Relaxed structures from a DFT study of N at the (10-13)[1-210] symmetric tilt grain boundary in hcp Ru

They can include metastable forms and reference structures, such as a clean host or a free molecule. Learned potentials proposed many of the starting structures, and made any amorphous part.

A periodic cell (NRu132), relaxed in r2SCAN with the first 18 atoms held:
133
Lattice="8.1123 0 0 4.0562 8.2173 0 0 0 26.9493" pbc="T T T"
Ru 2.028 3.546 0
Ru 4.732 3.546 0
Ru 7.436 3.546 0
Ru 4.732 7.315 0
Ru 7.436 7.315 0
Ru 10.14 7.315 0
Ru 2.028 1.068 1.256
Ru 4.732 1.068 1.256
Ru 7.436 1.068 1.256
Ru 3.38 5.482 1.331
Ru 6.084 5.482 1.331
Ru 8.788 5.482 1.331
Ru 3.38 5.482 25.618
Ru 6.084 5.482 25.618
Ru 8.788 5.482 25.618
Ru 2.028 1.068 25.694
Ru 4.732 1.068 25.694
Ru 7.436 1.068 25.694
Ru 3.378 3.079 2.32
Ru 6.082 3.079 2.319
Ru 8.786 3.08 2.317
Ru 4.732 7.538 2.612
Ru 7.436 7.537 2.613
Ru 10.14 7.537 2.613
Ru 4.731 5.1 3.564
Ru 7.435 5.097 3.568
Ru 10.14 5.097 3.568
Ru 2.028 1.341 3.832
Ru 4.732 1.342 3.832
Ru 7.436 1.341 3.832
Ru 6.082 7.1 4.809
Ru 8.787 7.101 4.807
Ru 11.492 7.1 4.808
Ru 3.38 3.334 4.993
Ru 6.084 3.334 4.993
Ru 8.788 3.336 4.988
Ru 0.675 0.893 6.017
Ru 3.377 0.888 6.021
Ru 6.084 0.888 6.02
Ru 4.732 5.325 6.217
Ru 7.436 5.328 6.214
Ru 10.14 5.328 6.214
Ru 2.027 2.886 7.232
Ru 4.732 2.891 7.223
Ru 7.438 2.886 7.232
Ru 6.084 7.323 7.427
Ru 8.789 7.33 7.415
Ru 11.494 7.323 7.427
Ru 8.788 4.886 8.449
Ru 3.381 4.88 8.458
Ru 6.082 4.879 8.458
Ru 0.677 1.112 8.639
Ru 3.379 1.113 8.635
Ru 6.088 1.113 8.634
Ru 4.732 6.883 9.613
Ru 7.431 6.868 9.616
Ru 10.145 6.867 9.616
Ru 2.027 3.128 9.871
Ru 4.732 3.116 9.87
Ru 7.438 3.129 9.871
Ru 2.021 0.691 10.838
Ru 4.733 0.7 10.813
Ru 7.443 0.691 10.837
Ru 3.385 5.119 11.134
Ru 6.083 5.119 11.134
Ru 8.79 5.112 11.115
Ru 3.369 2.728 12.136
Ru 6.093 2.728 12.136
Ru 8.788 2.736 12.13
Ru 7.359 7.114 12.142
Ru 10.22 7.114 12.143
Ru 4.733 7.152 12.212
Ru 1.984 0.893 13.475
Ru 7.481 0.892 13.475
Ru 4.732 1.022 13.475
Ru 7.42 4.639 13.475
Ru 10.15 4.639 13.475
Ru 4.729 4.678 13.474
N 8.789 7.318 13.474
Ru 4.732 7.152 14.738
Ru 3.37 2.727 14.815
Ru 6.093 2.727 14.815
Ru 8.788 2.735 14.82
Ru 7.359 7.114 14.808
Ru 10.219 7.114 14.807
Ru 3.384 5.119 15.815
Ru 6.083 5.118 15.815
Ru 8.79 5.112 15.834
Ru 2.021 0.691 16.112
Ru 4.732 0.699 16.138
Ru 7.443 0.69 16.113
Ru 2.026 3.128 17.079
Ru 4.732 3.116 17.079
Ru 7.438 3.128 17.078
Ru 4.732 6.882 17.337
Ru 7.431 6.866 17.334
Ru 10.145 6.867 17.334
Ru 0.676 1.113 18.311
Ru 3.378 1.113 18.315
Ru 6.087 1.114 18.316
Ru 3.38 4.879 18.492
Ru 6.082 4.879 18.492
Ru 8.788 4.885 18.501
Ru 6.084 7.323 19.522
Ru 8.789 7.331 19.534
Ru 11.494 7.324 19.522
Ru 2.027 2.886 19.718
Ru 4.732 2.891 19.727
Ru 7.437 2.886 19.717
Ru 4.732 5.325 20.732
Ru 7.436 5.329 20.735
Ru 10.14 5.329 20.735
Ru 0.675 0.892 20.934
Ru 3.377 0.888 20.93
Ru 6.084 0.888 20.93
Ru 3.38 3.335 21.956
Ru 6.084 3.334 21.956
Ru 8.789 3.337 21.961
Ru 6.082 7.099 22.141
Ru 8.788 7.101 22.143
Ru 11.493 7.099 22.141
Ru 2.028 1.341 23.118
Ru 4.732 1.342 23.118
Ru 7.435 1.342 23.118
Ru 4.732 5.099 23.386
Ru 7.435 5.097 23.382
Ru 10.14 5.097 23.382
Ru 4.732 7.538 24.338
Ru 7.436 7.537 24.337
Ru 10.14 7.537 24.337
Ru 3.378 3.08 24.631
Ru 6.082 3.08 24.631
Ru 8.786 3.08 24.632

A periodic cell (NRu132), relaxed in r2SCAN with the first 18 atoms held:
133
Lattice="8.1123 0 0 4.0562 8.2173 0 0 0 26.9493" pbc="T T T"
Ru 2.028 3.546 0
Ru 4.732 3.546 0
Ru 7.436 3.546 0
Ru 4.732 7.315 0
Ru 7.436 7.315 0
Ru 10.14 7.315 0
Ru 2.028 1.068 1.256
Ru 4.732 1.068 1.256
Ru 7.436 1.068 1.256
Ru 3.38 5.482 1.331
Ru 6.084 5.482 1.331
Ru 8.788 5.482 1.331
Ru 3.38 5.482 25.618
Ru 6.084 5.482 25.618
Ru 8.788 5.482 25.618
Ru 2.028 1.068 25.694
Ru 4.732 1.068 25.694
Ru 7.436 1.068 25.694
Ru 3.378 3.078 2.321
Ru 6.082 3.078 2.321
Ru 8.786 3.079 2.319
Ru 4.732 7.536 2.613
Ru 7.437 7.536 2.614
Ru 10.141 7.536 2.614
Ru 4.731 5.097 3.567
Ru 7.436 5.096 3.569
Ru 10.14 5.097 3.569
Ru 2.029 1.34 3.834
Ru 4.733 1.341 3.833
Ru 7.436 1.34 3.834
Ru 6.083 7.101 4.809
Ru 8.788 7.1 4.81
Ru 11.492 7.101 4.809
Ru 3.381 3.333 4.993
Ru 6.085 3.333 4.993
Ru 8.789 3.335 4.99
Ru 0.676 0.89 6.022
Ru 3.38 0.887 6.024
Ru 6.084 0.887 6.024
Ru 4.733 5.325 6.218
Ru 7.436 5.324 6.216
Ru 10.142 5.324 6.216
Ru 2.03 2.886 7.235
Ru 4.733 2.887 7.232
Ru 7.436 2.887 7.234
Ru 6.084 7.322 7.427
Ru 8.79 7.321 7.425
Ru 11.496 7.322 7.427
Ru 8.789 4.876 8.448
Ru 3.382 4.877 8.459
Ru 6.082 4.877 8.459
Ru 0.678 1.112 8.645
Ru 3.381 1.111 8.642
Ru 6.087 1.111 8.642
Ru 4.733 6.88 9.622
Ru 7.431 6.874 9.616
Ru 10.148 6.874 9.616
Ru 2.031 3.115 9.881
Ru 4.733 3.121 9.881
Ru 7.436 3.115 9.881
Ru 2.02 0.687 10.845
Ru 4.734 0.7 10.835
Ru 7.445 0.687 10.845
Ru 3.398 5.128 11.122
Ru 6.071 5.127 11.122
Ru 8.79 5.104 11.051
Ru 3.373 2.725 12.138
Ru 6.091 2.725 12.138
Ru 8.789 2.708 12.13
Ru 4.734 7.141 12.21
Ru 7.431 7.132 12.175
Ru 10.149 7.133 12.175
Ru 2.024 0.88 13.475
Ru 4.734 0.939 13.475
Ru 7.445 0.88 13.475
Ru 4.73 4.664 13.474
Ru 7.419 4.661 13.475
Ru 10.155 4.66 13.475
N 8.789 6.247 13.475
Ru 4.733 7.142 14.739
Ru 3.374 2.724 14.812
Ru 6.092 2.725 14.812
Ru 8.789 2.707 14.82
Ru 7.43 7.133 14.775
Ru 10.148 7.133 14.774
Ru 3.397 5.128 15.827
Ru 6.07 5.127 15.827
Ru 8.79 5.104 15.898
Ru 2.02 0.687 16.104
Ru 4.733 0.7 16.116
Ru 7.445 0.687 16.105
Ru 2.03 3.114 17.069
Ru 4.733 3.121 17.068
Ru 7.436 3.115 17.068
Ru 4.732 6.88 17.328
Ru 7.43 6.873 17.334
Ru 10.147 6.874 17.334
Ru 0.677 1.112 18.305
Ru 3.38 1.111 18.308
Ru 6.086 1.111 18.308
Ru 3.382 4.876 18.491
Ru 6.082 4.876 18.491
Ru 8.788 4.875 18.502
Ru 6.083 7.322 19.521
Ru 8.79 7.322 19.524
Ru 11.496 7.323 19.521
Ru 2.03 2.886 19.715
Ru 4.733 2.886 19.718
Ru 7.436 2.886 19.715
Ru 4.732 5.325 20.732
Ru 7.436 5.325 20.733
Ru 10.141 5.325 20.733
Ru 0.676 0.889 20.929
Ru 3.379 0.886 20.927
Ru 6.084 0.886 20.927
Ru 3.381 3.334 21.956
Ru 6.085 3.334 21.956
Ru 8.789 3.336 21.959
Ru 6.084 7.101 22.141
Ru 8.788 7.1 22.14
Ru 11.492 7.1 22.141
Ru 2.029 1.341 23.117
Ru 4.732 1.342 23.117
Ru 7.436 1.341 23.116
Ru 4.732 5.098 23.383
Ru 7.436 5.096 23.381
Ru 10.14 5.096 23.381
Ru 4.732 7.536 24.336
Ru 7.436 7.536 24.336
Ru 10.141 7.536 24.336
Ru 3.379 3.079 24.63
Ru 6.082 3.079 24.63
Ru 8.787 3.08 24.631

A periodic cell (NRu132), relaxed in r2SCAN with the first 18 atoms held:
133
Lattice="8.1123 0 0 4.0562 8.2173 0 0 0 26.9493" pbc="T T T"
Ru 2.028 3.546 0
Ru 4.732 3.546 0
Ru 7.436 3.546 0
Ru 4.732 7.315 0
Ru 7.436 7.315 0
Ru 10.14 7.315 0
Ru 2.028 1.068 1.256
Ru 4.732 1.068 1.256
Ru 7.436 1.068 1.256
Ru 3.38 5.482 1.331
Ru 6.084 5.482 1.331
Ru 8.788 5.482 1.331
Ru 3.38 5.482 25.618
Ru 6.084 5.482 25.618
Ru 8.788 5.482 25.618
Ru 2.028 1.068 25.694
Ru 4.732 1.068 25.694
Ru 7.436 1.068 25.694
Ru 3.378 3.078 2.318
Ru 6.082 3.078 2.317
Ru 8.786 3.078 2.317
Ru 4.732 7.535 2.613
Ru 7.436 7.535 2.614
Ru 10.14 7.535 2.614
Ru 4.731 5.094 3.568
Ru 7.435 5.094 3.568
Ru 10.14 5.094 3.568
Ru 2.028 1.338 3.833
Ru 4.732 1.338 3.833
Ru 7.436 1.338 3.833
Ru 6.083 7.099 4.808
Ru 8.787 7.098 4.808
Ru 11.491 7.098 4.808
Ru 3.38 3.333 4.989
Ru 6.085 3.333 4.989
Ru 8.788 3.333 4.989
Ru 0.675 0.888 6.019
Ru 3.379 0.885 6.019
Ru 6.083 0.886 6.019
Ru 4.732 5.322 6.215
Ru 7.436 5.322 6.213
Ru 10.14 5.322 6.213
Ru 2.027 2.883 7.233
Ru 4.732 2.884 7.232
Ru 7.436 2.883 7.233
Ru 6.083 7.319 7.425
Ru 8.789 7.32 7.423
Ru 11.496 7.32 7.425
Ru 3.381 4.875 8.452
Ru 6.081 4.875 8.452
Ru 8.788 4.874 8.45
Ru 0.677 1.11 8.636
Ru 3.38 1.107 8.634
Ru 6.087 1.107 8.634
Ru 4.732 6.871 9.621
Ru 7.434 6.864 9.607
Ru 10.142 6.864 9.607
Ru 2.029 3.109 9.882
Ru 4.732 3.113 9.876
Ru 7.436 3.108 9.882
Ru 2.021 0.675 10.841
Ru 4.732 0.681 10.827
Ru 7.443 0.675 10.841
Ru 3.388 5.122 11.127
Ru 6.079 5.121 11.126
Ru 8.79 5.12 11.094
Ru 3.384 2.705 12.111
Ru 6.079 2.705 12.11
Ru 8.787 2.712 12.111
Ru 4.732 7.136 12.211
Ru 7.421 7.169 12.161
Ru 10.156 7.169 12.161
Ru 7.366 4.664 13.412
Ru 10.207 4.663 13.412
Ru 2.043 0.865 13.47
Ru 4.733 0.897 13.452
Ru 7.425 0.865 13.47
Ru 4.73 4.656 13.476
N 8.787 5.839 14.108
Ru 7.381 7.185 14.737
Ru 10.193 7.185 14.737
Ru 3.372 2.734 14.795
Ru 6.092 2.734 14.795
Ru 8.788 2.682 14.813
Ru 4.732 7.152 14.753
Ru 3.414 5.133 15.826
Ru 6.052 5.131 15.826
Ru 8.791 5.085 15.91
Ru 2.017 0.712 16.11
Ru 4.732 0.704 16.105
Ru 7.446 0.712 16.11
Ru 2.022 3.138 17.056
Ru 4.732 3.126 17.062
Ru 7.443 3.139 17.055
Ru 4.732 6.889 17.33
Ru 7.431 6.888 17.34
Ru 10.146 6.889 17.341
Ru 0.676 1.124 18.315
Ru 3.38 1.117 18.306
Ru 6.085 1.117 18.306
Ru 3.381 4.887 18.494
Ru 6.082 4.887 18.494
Ru 8.788 4.894 18.555
Ru 6.079 7.331 19.523
Ru 8.789 7.328 19.52
Ru 11.499 7.331 19.523
Ru 2.033 2.893 19.713
Ru 4.732 2.89 19.715
Ru 7.432 2.893 19.713
Ru 4.732 5.331 20.734
Ru 7.43 5.332 20.741
Ru 10.146 5.331 20.741
Ru 0.675 0.894 20.931
Ru 3.381 0.891 20.927
Ru 6.083 0.891 20.927
Ru 3.381 3.338 21.959
Ru 6.083 3.338 21.959
Ru 8.789 3.341 21.961
Ru 6.083 7.106 22.14
Ru 8.788 7.106 22.143
Ru 11.492 7.106 22.14
Ru 2.029 1.347 23.119
Ru 4.732 1.345 23.118
Ru 7.436 1.346 23.119
Ru 4.731 5.1 23.384
Ru 7.436 5.099 23.383
Ru 10.14 5.099 23.383
Ru 4.732 7.538 24.336
Ru 7.436 7.539 24.337
Ru 10.14 7.539 24.337
Ru 3.378 3.08 24.631
Ru 6.083 3.08 24.631
Ru 8.787 3.081 24.631

A periodic cell (NRu132), relaxed in r2SCAN with the first 18 atoms held:
133
Lattice="8.1123 0 0 4.0562 8.2173 0 0 0 26.9493" pbc="T T T"
Ru 2.028 3.546 0
Ru 4.732 3.546 0
Ru 7.436 3.546 0
Ru 4.732 7.315 0
Ru 7.436 7.315 0
Ru 10.14 7.315 0
Ru 2.028 1.068 1.256
Ru 4.732 1.068 1.256
Ru 7.436 1.068 1.256
Ru 3.38 5.482 1.331
Ru 6.084 5.482 1.331
Ru 8.788 5.482 1.331
Ru 3.38 5.482 25.618
Ru 6.084 5.482 25.618
Ru 8.788 5.482 25.618
Ru 2.028 1.068 25.694
Ru 4.732 1.068 25.694
Ru 7.436 1.068 25.694
Ru 3.378 3.081 2.316
Ru 6.082 3.084 2.31
Ru 8.786 3.081 2.316
Ru 4.732 7.539 2.61
Ru 7.437 7.539 2.61
Ru 10.14 7.539 2.611
Ru 4.732 5.099 3.565
Ru 7.434 5.099 3.566
Ru 10.139 5.1 3.563
Ru 2.029 1.345 3.83
Ru 4.733 1.345 3.83
Ru 7.437 1.345 3.83
Ru 6.083 7.111 4.799
Ru 8.786 7.106 4.805
Ru 11.492 7.106 4.804
Ru 3.38 3.344 4.983
Ru 6.084 3.337 4.989
Ru 8.789 3.344 4.984
Ru 0.676 0.898 6.015
Ru 3.379 0.898 6.015
Ru 6.084 0.899 6.007
Ru 4.736 5.335 6.207
Ru 7.433 5.335 6.206
Ru 10.141 5.34 6.196
Ru 2.028 2.905 7.224
Ru 4.735 2.898 7.232
Ru 7.433 2.898 7.232
Ru 6.085 7.332 7.419
Ru 8.784 7.335 7.416
Ru 11.498 7.335 7.416
Ru 3.384 4.883 8.437
Ru 6.084 4.9 8.442
Ru 8.784 4.883 8.436
Ru 0.679 1.139 8.623
Ru 3.381 1.14 8.623
Ru 6.086 1.117 8.632
Ru 4.746 6.906 9.607
Ru 7.422 6.907 9.607
Ru 10.141 6.907 9.58
Ru 2.029 3.114 9.889
Ru 4.73 3.117 9.883
Ru 7.441 3.118 9.883
Ru 2.029 0.701 10.839
Ru 4.707 0.711 10.839
Ru 7.462 0.71 10.838
Ru 3.492 5.123 11.005
Ru 8.681 5.125 11.004
Ru 6.087 5.142 11.184
Ru 6.084 2.729 12.143
Ru 3.387 2.702 12.165
Ru 8.781 2.703 12.165
N 10.143 5.41 12.173
Ru 4.771 7.167 12.21
Ru 7.399 7.167 12.21
Ru 10.141 7.302 12.194
Ru 2.03 0.864 13.485
Ru 4.739 0.853 13.495
Ru 7.433 0.854 13.494
Ru 4.754 4.641 13.521
Ru 7.412 4.642 13.521
Ru 10.14 4.552 13.815
Ru 4.737 7.115 14.745
Ru 7.432 7.115 14.746
Ru 6.084 2.706 14.835
Ru 10.141 7.131 14.781
Ru 3.407 2.69 14.86
Ru 8.762 2.69 14.861
Ru 6.086 5.117 15.831
Ru 3.408 5.104 15.876
Ru 8.763 5.105 15.877
Ru 4.729 0.646 16.122
Ru 7.439 0.646 16.122
Ru 2.028 0.656 16.119
Ru 2.029 3.092 17.092
Ru 4.738 3.089 17.089
Ru 7.431 3.089 17.088
Ru 4.739 6.865 17.347
Ru 7.429 6.865 17.347
Ru 10.14 6.856 17.353
Ru 0.676 1.098 18.321
Ru 3.38 1.099 18.32
Ru 6.085 1.091 18.323
Ru 3.382 4.858 18.511
Ru 6.083 4.865 18.509
Ru 8.784 4.857 18.51
Ru 6.085 7.31 19.534
Ru 8.788 7.306 19.532
Ru 11.495 7.306 19.532
Ru 2.028 2.872 19.729
Ru 4.734 2.87 19.727
Ru 7.434 2.869 19.727
Ru 4.733 5.314 20.744
Ru 7.435 5.314 20.744
Ru 10.14 5.316 20.749
Ru 0.674 0.877 20.938
Ru 3.38 0.877 20.937
Ru 6.083 0.876 20.941
Ru 3.38 3.327 21.966
Ru 6.085 3.327 21.967
Ru 8.789 3.328 21.966
Ru 6.083 7.092 22.148
Ru 8.787 7.09 22.147
Ru 11.492 7.091 22.147
Ru 2.028 1.334 23.121
Ru 4.732 1.333 23.121
Ru 7.436 1.333 23.121
Ru 4.731 5.089 23.387
Ru 7.436 5.09 23.387
Ru 10.14 5.09 23.388
Ru 4.732 7.532 24.34
Ru 7.436 7.533 24.339
Ru 10.14 7.533 24.34
Ru 3.378 3.076 24.635
Ru 6.082 3.077 24.638
Ru 8.787 3.076 24.635

A periodic cell (NRu132), relaxed in r2SCAN with the first 18 atoms held:
133
Lattice="8.1123 0 0 4.0562 8.2173 0 0 0 26.9493" pbc="T T T"
Ru 2.028 3.546 0
Ru 4.732 3.546 0
Ru 7.436 3.546 0
Ru 4.732 7.315 0
Ru 7.436 7.315 0
Ru 10.14 7.315 0
Ru 2.028 1.068 1.256
Ru 4.732 1.068 1.256
Ru 7.436 1.068 1.256
Ru 3.38 5.482 1.331
Ru 6.084 5.482 1.331
Ru 8.788 5.482 1.331
Ru 3.38 5.482 25.618
Ru 6.084 5.482 25.618
Ru 8.788 5.482 25.618
Ru 2.028 1.068 25.694
Ru 4.732 1.068 25.694
Ru 7.436 1.068 25.694
Ru 3.377 3.079 2.317
Ru 6.082 3.079 2.316
Ru 8.786 3.08 2.315
Ru 4.732 7.535 2.612
Ru 7.436 7.535 2.613
Ru 10.14 7.535 2.613
Ru 4.731 5.095 3.568
Ru 7.435 5.095 3.565
Ru 10.139 5.095 3.565
Ru 2.027 1.34 3.832
Ru 4.732 1.339 3.831
Ru 7.438 1.34 3.831
Ru 6.083 7.098 4.807
Ru 8.787 7.098 4.806
Ru 11.492 7.099 4.806
Ru 3.379 3.335 4.987
Ru 6.086 3.335 4.986
Ru 8.789 3.333 4.994
Ru 0.674 0.881 6.019
Ru 3.38 0.885 6.016
Ru 6.082 0.885 6.015
Ru 4.732 5.325 6.218
Ru 7.438 5.32 6.216
Ru 10.139 5.32 6.216
Ru 2.031 2.882 7.235
Ru 4.732 2.89 7.231
Ru 7.434 2.883 7.234
Ru 6.085 7.318 7.418
Ru 8.789 7.316 7.428
Ru 11.494 7.318 7.418
Ru 3.374 4.874 8.462
Ru 6.089 4.874 8.461
Ru 8.788 4.865 8.458
Ru 0.677 1.114 8.623
Ru 3.393 1.121 8.618
Ru 6.074 1.122 8.619
Ru 4.732 6.853 9.594
Ru 7.427 6.885 9.623
Ru 10.15 6.886 9.623
Ru 2.025 3.115 9.878
Ru 4.732 3.123 9.885
Ru 7.44 3.114 9.878
Ru 2.11 0.646 10.796
Ru 7.354 0.645 10.796
Ru 4.732 0.679 10.84
Ru 3.391 5.144 11.136
Ru 6.076 5.143 11.135
Ru 8.79 5.151 11.107
Ru 3.402 2.764 12.142
Ru 6.06 2.764 12.143
N 0.677 0.839 12.246
Ru 8.788 2.872 12.199
Ru 4.733 7.051 12.233
Ru 7.485 7.121 12.222
Ru 10.093 7.122 12.222
Ru 4.733 0.894 13.459
Ru 4.73 4.682 13.488
Ru 7.436 4.68 13.48
Ru 10.135 4.68 13.48
Ru 2.131 0.883 13.57
Ru 7.337 0.884 13.571
Ru 7.426 7.149 14.744
Ru 10.151 7.148 14.744
Ru 3.392 2.748 14.822
Ru 6.072 2.748 14.822
Ru 4.733 7.143 14.777
Ru 8.789 2.762 14.865
Ru 3.379 5.15 15.829
Ru 6.088 5.149 15.829
Ru 8.79 5.136 15.835
Ru 2.03 0.685 16.118
Ru 4.732 0.689 16.115
Ru 7.434 0.685 16.118
Ru 2.031 3.128 17.076
Ru 4.732 3.121 17.066
Ru 7.433 3.128 17.075
Ru 4.732 6.885 17.338
Ru 7.442 6.882 17.329
Ru 10.135 6.881 17.329
Ru 0.676 1.125 18.326
Ru 3.382 1.122 18.311
Ru 6.082 1.121 18.311
Ru 3.381 4.885 18.494
Ru 6.081 4.885 18.495
Ru 8.788 4.889 18.507
Ru 6.085 7.331 19.523
Ru 8.789 7.327 19.521
Ru 11.493 7.331 19.523
Ru 2.03 2.892 19.72
Ru 4.732 2.896 19.725
Ru 7.434 2.892 19.719
Ru 4.732 5.332 20.734
Ru 7.436 5.33 20.732
Ru 10.14 5.33 20.732
Ru 0.675 0.893 20.933
Ru 3.38 0.894 20.929
Ru 6.083 0.893 20.929
Ru 3.381 3.34 21.961
Ru 6.085 3.34 21.961
Ru 8.789 3.34 21.96
Ru 6.084 7.104 22.14
Ru 8.788 7.106 22.145
Ru 11.491 7.104 22.14
Ru 2.029 1.344 23.119
Ru 4.732 1.345 23.119
Ru 7.436 1.345 23.119
Ru 4.732 5.1 23.382
Ru 7.436 5.099 23.381
Ru 10.14 5.099 23.381
Ru 4.732 7.538 24.335
Ru 7.436 7.538 24.336
Ru 10.141 7.538 24.336
Ru 3.378 3.081 24.633
Ru 6.082 3.081 24.632
Ru 8.786 3.08 24.632

A periodic cell (NRu132), relaxed in r2SCAN with the first 18 atoms held:
133
Lattice="8.1123 0 0 4.0562 8.2173 0 0 0 26.9493" pbc="T T T"
Ru 2.028 3.546 0
Ru 4.732 3.546 0
Ru 7.436 3.546 0
Ru 4.732 7.315 0
Ru 7.436 7.315 0
Ru 10.14 7.315 0
Ru 2.028 1.068 1.256
Ru 4.732 1.068 1.256
Ru 7.436 1.068 1.256
Ru 3.38 5.482 1.331
Ru 6.084 5.482 1.331
Ru 8.788 5.482 1.331
Ru 3.38 5.482 25.618
Ru 6.084 5.482 25.618
Ru 8.788 5.482 25.618
Ru 2.028 1.068 25.694
Ru 4.732 1.068 25.694
Ru 7.436 1.068 25.694
Ru 3.378 3.079 2.314
Ru 6.082 3.079 2.313
Ru 8.787 3.078 2.315
Ru 4.732 7.537 2.61
Ru 7.437 7.535 2.611
Ru 10.14 7.535 2.611
Ru 4.731 5.097 3.562
Ru 7.435 5.095 3.564
Ru 10.14 5.095 3.564
Ru 2.029 1.339 3.828
Ru 4.733 1.341 3.826
Ru 7.436 1.34 3.828
Ru 6.083 7.1 4.802
Ru 8.787 7.098 4.803
Ru 11.492 7.1 4.802
Ru 3.382 3.333 4.983
Ru 6.084 3.333 4.983
Ru 8.789 3.335 4.979
Ru 0.676 0.888 6.012
Ru 3.381 0.885 6.013
Ru 6.083 0.885 6.013
Ru 4.733 5.326 6.204
Ru 7.436 5.323 6.208
Ru 10.143 5.323 6.208
Ru 2.029 2.883 7.216
Ru 4.732 2.891 7.222
Ru 7.435 2.883 7.216
Ru 6.087 7.325 7.42
Ru 8.79 7.321 7.412
Ru 11.494 7.324 7.419
Ru 3.387 4.888 8.435
Ru 6.078 4.888 8.434
Ru 8.789 4.872 8.438
Ru 0.678 1.115 8.612
Ru 3.385 1.107 8.628
Ru 6.083 1.107 8.628
Ru 4.732 6.871 9.61
Ru 7.441 6.865 9.612
Ru 10.137 6.865 9.612
Ru 2.055 3.105 9.844
Ru 7.413 3.106 9.844
Ru 4.734 3.131 9.872
Ru 2.035 0.672 10.828
Ru 4.734 0.707 10.835
Ru 7.432 0.671 10.828
Ru 3.386 5.126 11.121
Ru 6.082 5.126 11.119
Ru 8.79 5.148 11.062
Ru 8.789 2.622 11.919
Ru 3.386 2.711 12.115
Ru 6.079 2.712 12.116
Ru 4.734 7.148 12.196
Ru 7.437 7.169 12.187
Ru 10.144 7.169 12.187
Ru 2.064 0.821 13.475
Ru 7.406 0.822 13.475
Ru 4.735 0.871 13.475
N 8.783 3.688 13.475
Ru 4.73 4.614 13.475
Ru 7.311 4.881 13.475
Ru 10.257 4.878 13.475
Ru 3.386 2.711 14.835
Ru 6.08 2.711 14.835
Ru 4.733 7.149 14.754
Ru 7.436 7.17 14.763
Ru 10.143 7.17 14.763
Ru 8.789 2.622 15.03
Ru 3.386 5.125 15.829
Ru 6.082 5.125 15.83
Ru 8.79 5.147 15.889
Ru 2.035 0.671 16.123
Ru 4.733 0.706 16.116
Ru 7.431 0.671 16.122
Ru 2.054 3.104 17.105
Ru 4.734 3.131 17.077
Ru 7.412 3.105 17.105
Ru 4.732 6.87 17.34
Ru 7.441 6.865 17.337
Ru 10.137 6.865 17.337
Ru 0.676 1.115 18.337
Ru 3.384 1.107 18.323
Ru 6.083 1.107 18.323
Ru 3.386 4.886 18.516
Ru 6.078 4.887 18.515
Ru 8.788 4.871 18.512
Ru 6.086 7.324 19.53
Ru 8.79 7.321 19.537
Ru 11.493 7.324 19.529
Ru 2.03 2.882 19.733
Ru 4.732 2.89 19.727
Ru 7.435 2.882 19.733
Ru 4.733 5.326 20.746
Ru 7.436 5.323 20.742
Ru 10.142 5.323 20.742
Ru 0.676 0.887 20.938
Ru 3.381 0.884 20.937
Ru 6.083 0.884 20.937
Ru 3.382 3.333 21.966
Ru 6.084 3.333 21.966
Ru 8.789 3.335 21.971
Ru 6.084 7.1 22.148
Ru 8.788 7.097 22.148
Ru 11.492 7.1 22.148
Ru 2.029 1.34 23.121
Ru 4.733 1.341 23.124
Ru 7.436 1.34 23.122
Ru 4.732 5.097 23.387
Ru 7.435 5.095 23.386
Ru 10.14 5.095 23.386
Ru 4.732 7.537 24.34
Ru 7.436 7.535 24.339
Ru 10.141 7.535 24.339
Ru 3.379 3.079 24.635
Ru 6.083 3.079 24.636
Ru 8.787 3.078 24.636
